Relaxed point defects in La2HfTe5 (Pnma)

Each is one defect in a periodic cell, named by the atoms that it adds and removes. Nearby atoms may have rearranged, and its site needn't be the most stable one. Unless it was free, the lattice is the bulk crystal's, which may come from another functional.

Hf in place of one Te atom (Hf9La16Te39, charge +6), relaxed in r2SCAN+rVV10:
64
Lattice="0 9.1604 -8.2825 0 9.1604 8.2825 12.8568 0 0" pbc="T T T"
La 2.089 9.03 -7.602
Te 5.818 8.217 -5.87
Te 11.959 9.436 -5.577
Te 2.684 6.773 -5.226
Te 2.542 11.385 -5.225
Hf 12.726 6.793 -4.652
La 8.788 9.116 -4.576
Te 6.332 11.376 -4.325
Hf 0.105 11.401 -3.483
La 4.076 4.437 -3.414
La 4.157 13.714 -3.438
La 4.074 9.159 -3.329
Te 10.324 6.786 -2.943
Te 10.145 11.441 -2.847
Te 0.868 14.026 -2.572
Te 0.836 4.835 -2.522
Te 0.824 8.763 -2.548
Te 7.051 5.45 -2.034
Te 7.157 9.083 -1.55
Te 7.29 13.74 -1.637
Hf 7.343 2.811 -1.375
Te 3.776 11.488 -1.132
Te 3.867 6.819 -1.04
Te 3.866 15.969 -1.035
Te 4.09 2.107 -0.898
La 10.928 4.583 -0.497
La 10.743 9.141 -0.532
La 10.7 13.654 -0.5
Te 0.161 2.19 -0.421
Te 0.107 11.419 -0.406
Hf 6.455 11.471 -0.108
Hf 6.458 15.727 0.157
Hf 6.343 7.101 0.507
Te 12.812 6.869 0.594
Te 12.771 15.904 0.604
La 2.174 4.534 0.658
La 2.155 9.136 0.658
La 2.168 13.683 0.684
Hf 6.126 1.54 1.145
Te 8.981 2.17 1.078
Te 6.026 4.328 1.123
Te 9.121 6.852 1.13
Te 8.988 11.349 1.211
Te 9.09 15.936 1.298
Te 5.387 9.484 1.664
Te 5.59 13.587 1.808
Te 11.978 4.164 2.679
Te 11.896 9.45 2.763
Te 11.927 13.302 2.753
Te 2.691 6.791 2.975
Te 2.445 11.361 3.214
La 8.655 4.523 3.488
La 8.721 13.641 3.505
Te 6.33 6.752 3.642
Hf 12.715 6.797 3.623
La 8.674 9.033 3.565
Te 6.455 11.357 4.358
La 4.208 9.038 4.828
Hf 0.057 11.36 4.834
Te 10.281 6.791 5.317
Te 9.962 11.434 5.556
Te 0.826 8.728 5.75
Te 7.134 8.983 7.068
La 10.767 9.009 7.766

Hf in place of one Te atom (Hf9La16Te39, charge -2), loosely relaxed in r2SCAN+rVV10:
64
Lattice="0 9.1604 -8.2825 0 9.1604 8.2825 12.8568 0 0" pbc="T T T"
La 2.032 9.132 -7.738
Te 5.812 9.72 -6.424
Te 12.043 9.462 -5.701
Te 2.719 6.881 -5.438
Te 2.478 11.449 -5.307
La 8.786 8.902 -4.89
Hf 12.767 6.821 -4.791
Te 6.352 6.814 -4.491
Hf 6.737 11.45 -4.095
La 4.241 4.544 -3.571
Hf 0.091 11.45 -3.575
La 4.223 9.226 -3.529
La 4.223 13.674 -3.529
Te 10.099 11.452 -3.097
Te 10.408 6.772 -3.013
Te 1.001 4.903 -2.688
Te 0.894 8.796 -2.691
Te 0.894 14.104 -2.692
Te 7.183 9.263 -2.01
Te 7.184 13.637 -2.01
Te 7.243 4.962 -1.375
Te 3.674 11.45 -1.231
Te 3.793 2.289 -1.087
Te 3.961 6.801 -1.036
Te 3.961 16.099 -1.035
La 10.618 9.235 -0.729
La 10.618 13.669 -0.725
Te 0.052 11.451 -0.565
Te 0.004 2.291 -0.528
Hf 6.614 2.29 -0.525
La 10.546 4.577 -0.518
Hf 6.411 11.45 -0.515
Te 12.682 6.922 0.435
Te 12.68 15.979 0.436
La 2.034 4.607 0.546
La 2.185 9.143 0.521
La 2.184 13.757 0.52
Hf 6.188 6.672 0.844
Hf 6.187 16.228 0.847
Te 8.994 7.118 1.074
Te 8.912 11.452 1.056
Te 8.995 15.785 1.073
Te 9.003 2.29 1.187
Te 5.565 9.428 1.476
Te 5.562 13.472 1.477
Te 5.814 4.021 1.859
Te 12.045 4.277 2.58
Te 11.97 9.537 2.622
Te 11.973 13.362 2.62
Te 2.718 6.859 2.845
Te 2.502 11.451 2.987
La 8.787 4.837 3.392
Hf 12.766 6.919 3.492
La 8.617 9.211 3.509
La 8.62 13.692 3.51
Te 6.354 6.925 3.788
La 4.241 9.196 4.71
Te 6.521 11.451 4.669
Hf 0.123 11.45 4.752
Te 10.406 6.968 5.269
Te 10.154 11.45 5.378
Te 1 8.837 5.595
Te 7.239 8.779 6.909
La 10.546 9.163 7.765

Hf in place of one Te atom (Hf9La16Te39, charge +3, atomic moments summing to 0.5 μB), loosely relaxed in r2SCAN+rVV10:
64
Lattice="0 9.1604 -8.2825 0 9.1604 8.2825 12.8568 0 0" pbc="T T T"
La 2.111 9.057 -7.701
Hf 5.645 10.437 -6.881
Te 12.033 9.451 -5.629
Te 6.117 7.873 -5.419
Te 2.705 6.819 -5.322
Te 2.62 11.392 -5.336
Hf 12.76 6.782 -4.725
La 8.91 9.154 -4.609
Te 6.438 11.352 -4.171
La 4.265 13.719 -3.571
La 4.167 4.482 -3.498
Hf 0.128 11.41 -3.517
La 4.076 9.199 -3.419
Te 10.398 6.794 -2.967
Te 10.192 11.476 -2.839
Te 0.94 14.026 -2.656
Te 0.894 4.852 -2.595
Te 0.842 8.777 -2.592
Te 7.123 5.305 -1.883
Te 7.307 13.844 -1.582
Te 7.255 8.936 -1.526
Te 3.775 11.514 -1.181
Te 3.893 6.867 -1.114
Te 3.883 15.948 -1.097
Te 3.919 2.139 -1.008
Hf 6.813 2.655 -0.948
Te 0.11 2.231 -0.457
La 10.773 4.521 -0.524
La 10.719 9.142 -0.518
La 10.696 13.685 -0.512
Te 0.105 11.431 -0.449
Hf 6.5 11.403 -0.321
Hf 6.371 15.792 0.343
Te 12.789 6.835 0.525
Te 12.761 15.935 0.517
La 2.2 4.557 0.562
Hf 6.304 6.982 0.556
La 2.171 9.134 0.595
La 2.176 13.716 0.623
Te 8.811 2.186 1.127
Te 9.1 6.809 1.155
Te 8.968 11.407 1.179
Te 9.133 15.93 1.234
Te 5.618 4.289 1.335
Te 5.45 9.489 1.589
Te 5.548 13.451 1.72
Te 11.967 4.17 2.658
Te 11.941 9.457 2.685
Te 11.924 13.319 2.707
Te 2.71 6.829 2.904
Te 2.459 11.395 3.109
La 8.634 4.565 3.543
La 8.698 9.114 3.519
Hf 12.743 6.808 3.56
La 8.657 13.702 3.567
Te 6.391 6.874 3.723
Te 6.511 11.372 4.483
La 4.229 9.111 4.775
Hf 0.067 11.38 4.804
Te 10.32 6.839 5.294
Te 10.061 11.399 5.49
Te 0.864 8.753 5.679
Te 6.989 8.969 7.193
La 10.691 9.089 7.769

Hf in place of one Te atom (Hf9La16Te39, charge +5, atomic moments summing to 0.7 μB), loosely relaxed in r2SCAN+rVV10:
64
Lattice="0 9.1604 -8.2825 0 9.1604 8.2825 12.8568 0 0" pbc="T T T"
La 2.077 9.024 -7.608
Te 5.829 8.176 -5.852
Te 11.977 9.434 -5.58
Te 2.69 6.78 -5.229
Te 2.548 11.383 -5.23
Hf 12.735 6.791 -4.649
La 8.794 9.119 -4.571
Te 6.365 11.346 -4.326
Hf 0.11 11.404 -3.481
La 4.192 13.712 -3.472
La 4.112 4.439 -3.424
La 4.089 9.163 -3.328
Te 10.36 6.795 -2.94
Te 10.153 11.449 -2.842
Te 0.878 14.025 -2.575
Te 0.851 4.831 -2.523
Te 0.84 8.774 -2.547
Te 7.05 5.447 -2.092
Te 7.291 13.74 -1.644
Te 7.167 9.07 -1.55
Hf 7.248 2.786 -1.26
Te 3.779 11.501 -1.144
Te 3.865 15.967 -1.051
Te 3.851 6.827 -1.047
Te 4.061 2.098 -0.894
La 10.922 4.579 -0.496
La 10.743 9.139 -0.53
La 10.698 13.658 -0.494
Te 0.16 2.195 -0.418
Te 0.105 11.42 -0.405
Hf 6.458 11.474 -0.12
Hf 6.457 15.735 0.162
Hf 6.336 7.068 0.476
La 2.198 4.539 0.649
Te 12.819 6.867 0.596
Te 12.759 15.909 0.602
La 2.164 9.14 0.655
La 2.163 13.688 0.681
Hf 6.107 1.489 1.132
Te 8.985 2.181 1.111
Te 9.114 6.847 1.123
Te 5.966 4.326 1.153
Te 8.99 11.363 1.205
Te 9.09 15.93 1.306
Te 5.396 9.472 1.643
Te 5.567 13.572 1.775
Te 11.971 4.169 2.682
Te 11.89 9.449 2.763
Te 11.938 13.305 2.756
Te 2.696 6.799 2.974
Te 2.443 11.364 3.207
La 8.626 4.538 3.486
La 8.711 13.649 3.54
Hf 12.718 6.799 3.623
La 8.661 9.053 3.56
Te 6.333 6.796 3.652
Te 6.468 11.374 4.373
La 4.232 9.061 4.818
Hf 0.042 11.36 4.84
Te 10.284 6.799 5.318
Te 9.949 11.429 5.573
Te 0.822 8.733 5.749
Te 7.146 8.958 7.053
La 10.756 9.021 7.773

Hf in place of one Te atom (Hf9La16Te39, charge -1, atomic moments summing to 0.6 μB), loosely relaxed in r2SCAN+rVV10:
64
Lattice="0 9.1604 -8.2825 0 9.1604 8.2825 12.8568 0 0" pbc="T T T"
La 2.037 9.131 -7.732
Te 5.805 9.705 -6.417
Te 12.05 9.468 -5.701
Te 2.718 6.877 -5.432
Te 2.478 11.45 -5.312
La 8.797 8.896 -4.899
Hf 12.764 6.821 -4.79
Te 6.348 6.806 -4.495
Hf 6.756 11.45 -4.125
La 4.234 4.548 -3.562
Hf 0.108 11.45 -3.574
La 4.21 9.224 -3.53
La 4.211 13.676 -3.53
Te 10.115 11.449 -3.092
Te 10.404 6.773 -3.009
Te 0.98 4.908 -2.684
Te 0.879 8.791 -2.683
Te 0.882 14.109 -2.685
Te 7.185 9.281 -2.041
Te 7.187 13.62 -2.042
Te 7.247 4.959 -1.372
Te 3.655 11.45 -1.231
Te 3.79 2.289 -1.085
Te 3.961 6.807 -1.035
Te 3.961 16.091 -1.032
La 10.651 9.234 -0.721
La 10.651 13.667 -0.723
Te 0.067 11.45 -0.557
Te 0.019 2.291 -0.526
Hf 6.608 2.291 -0.522
La 10.563 4.575 -0.521
Hf 6.381 11.451 -0.517
Te 12.684 6.915 0.441
Te 12.682 15.986 0.442
La 2.177 9.141 0.534
La 2.177 13.759 0.534
La 2.04 4.608 0.551
Hf 6.191 6.68 0.84
Hf 6.192 16.221 0.843
Te 8.904 11.452 1.048
Te 8.995 7.124 1.06
Te 8.998 15.776 1.06
Te 8.988 2.291 1.19
Te 5.56 9.431 1.469
Te 5.559 13.47 1.47
Te 5.807 4.036 1.864
Te 12.052 4.272 2.58
Te 11.973 9.54 2.61
Te 11.975 13.361 2.609
Te 2.715 6.861 2.852
Te 2.507 11.45 3.005
La 8.799 4.844 3.384
Hf 12.762 6.919 3.493
La 8.618 9.209 3.52
La 8.62 13.694 3.522
Te 6.35 6.933 3.785
La 4.234 9.186 4.72
Te 6.519 11.45 4.674
Hf 0.12 11.451 4.744
Te 10.401 6.971 5.273
Te 10.15 11.45 5.383
Te 0.977 8.834 5.598
Te 7.243 8.782 6.913
La 10.563 9.167 7.762

La in place of one Hf atom (Hf15La33Te80, charge -1), relaxed in r2SCAN+rVV10:
128
Lattice="0 0 -16.565 12.8568 9.1604 -8.2825 12.8568 -9.1604 -8.2825" pbc="T T T"
Te 24.605 0.246 -30.509
La 21.47 -0.018 -29.457
Te 19.305 2.293 -28.537
Te 20.199 -0.359 -26.31
Te 16.581 2.29 -26.173
Te 16.836 -2.291 -26.056
Hf 19.391 2.294 -25.499
La 23.439 0.039 -25.288
La 15.09 -4.543 -24.403
Te 12.774 -2.269 -24.395
La 15.064 -0.011 -24.387
La 15.064 4.596 -24.387
Te 12.774 6.846 -24.395
Hf 19.163 -2.272 -24.229
Te 21.673 2.292 -23.616
Te 21.957 -2.29 -23.521
Te 18.394 -4.909 -23.394
Te 18.321 0.359 -23.398
Te 18.316 4.218 -23.399
Te 11.743 -4.828 -22.225
Te 11.885 0.347 -22.168
Te 11.881 4.229 -22.166
Te 15.477 -6.869 -22.084
Te 15.541 -2.266 -22.059
Te 24.702 0.325 -22.121
Te 15.54 6.852 -22.059
Te 15.265 2.292 -21.899
Hf 12.738 -2.281 -21.339
Hf 12.738 6.857 -21.34
La 8.614 -4.559 -21.171
Te 19.175 -2.27 -21.185
La 8.636 -0.025 -21.177
La 21.483 -0.021 -21.163
La 8.64 4.609 -21.172
La 17.057 -4.578 -20.266
Te 6.51 2.294 -20.251
La 17.046 0.033 -20.232
Te 19.355 2.293 -20.227
La 17.042 4.547 -20.236
La 13.033 -6.869 -20.091
Hf 12.939 2.292 -20.071
Te 10.41 -2.287 -19.511
Te 10.411 6.867 -19.51
Te 10.142 2.289 -19.38
Te 9.976 -6.872 -19.275
Te 13.912 -4.025 -19.221
Te 13.797 -0.312 -19.247
Te 13.797 4.897 -19.248
Te 7.349 -4.216 -18.024
Te 7.36 -0.348 -18.041
Te 20.209 -0.345 -18.02
Te 7.367 4.934 -18.037
Te 3.741 2.291 -17.894
Te 16.58 2.289 -17.877
Te 3.98 -2.291 -17.773
Te 16.858 -2.262 -17.747
Hf 6.541 2.294 -17.212
Hf 19.382 2.293 -17.191
La 10.582 -4.623 -17.006
La 10.625 0.009 -17.047
La 23.472 0.003 -17.039
Te 12.915 2.293 -17.029
La 10.623 4.568 -17.045
Te 12.874 -6.87 -16.851
La 15.051 -4.549 -16.131
Te 12.738 -2.303 -16.08
La 2.233 -0.031 -16.12
La 15.052 -0.019 -16.097
La 15.054 4.605 -16.099
Te 12.738 6.88 -16.079
Hf 6.306 -2.313 -15.946
Hf 19.156 -2.295 -15.929
Te 8.863 2.291 -15.389
Te 21.699 2.294 -15.377
Te 9.101 -2.286 -15.24
Te 21.945 -2.314 -15.248
Te 18.285 -4.932 -15.126
Te 5.543 0.326 -15.11
Te 18.329 0.346 -15.097
Te 18.324 4.23 -15.099
Te 11.888 0.345 -13.892
Te 11.88 4.233 -13.888
Te 11.844 -4.91 -13.838
Te 15.519 -2.297 -13.755
Te 15.521 6.882 -13.755
Te 15.256 -6.871 -13.605
Te 15.257 2.291 -13.627
Hf 12.719 -2.286 -13.047
Hf 12.72 6.862 -13.046
La 8.63 -4.554 -12.876
Te 6.318 -2.313 -12.904
Te 19.164 -2.303 -12.898
La 8.611 -0.016 -12.913
La 8.613 4.6 -12.908
La 17.042 -4.615 -11.97
La 4.204 -0.002 -11.979
La 17.03 0.02 -11.96
Te 6.498 2.293 -11.956
La 17.026 4.557 -11.966
Hf 12.937 -6.869 -11.779
Hf 12.941 2.293 -11.802
Te 10.396 -2.262 -11.224
Te 10.395 6.843 -11.224
Te 10.139 -6.871 -11.081
Te 10.141 2.289 -11.109
Te 13.784 -4.233 -10.962
Te 13.789 -0.337 -10.973
Te 13.793 4.922 -10.976
Te 1.05 -0.551 -10.936
Te 7.321 -0.341 -9.759
Te 7.327 4.925 -9.755
Te 7.358 -4.23 -9.736
Te 3.659 2.291 -9.664
Te 4.003 -2.317 -9.466
Hf 6.476 2.292 -8.929
La 10.616 -4.585 -8.758
La 10.607 0.029 -8.751
Te 12.922 2.292 -8.761
La 10.606 4.548 -8.751
Te 12.932 -6.868 -8.736
La 2.195 -0.028 -7.849
Hf 6.3 -2.292 -7.646
Te 8.817 2.292 -7.108
Te 9.089 -2.261 -6.966
Te 5.433 0.347 -6.841
Te 6.308 -2.281 -4.614
La 4.191 0.033 -3.68
Te 0.926 -0.344 -2.677
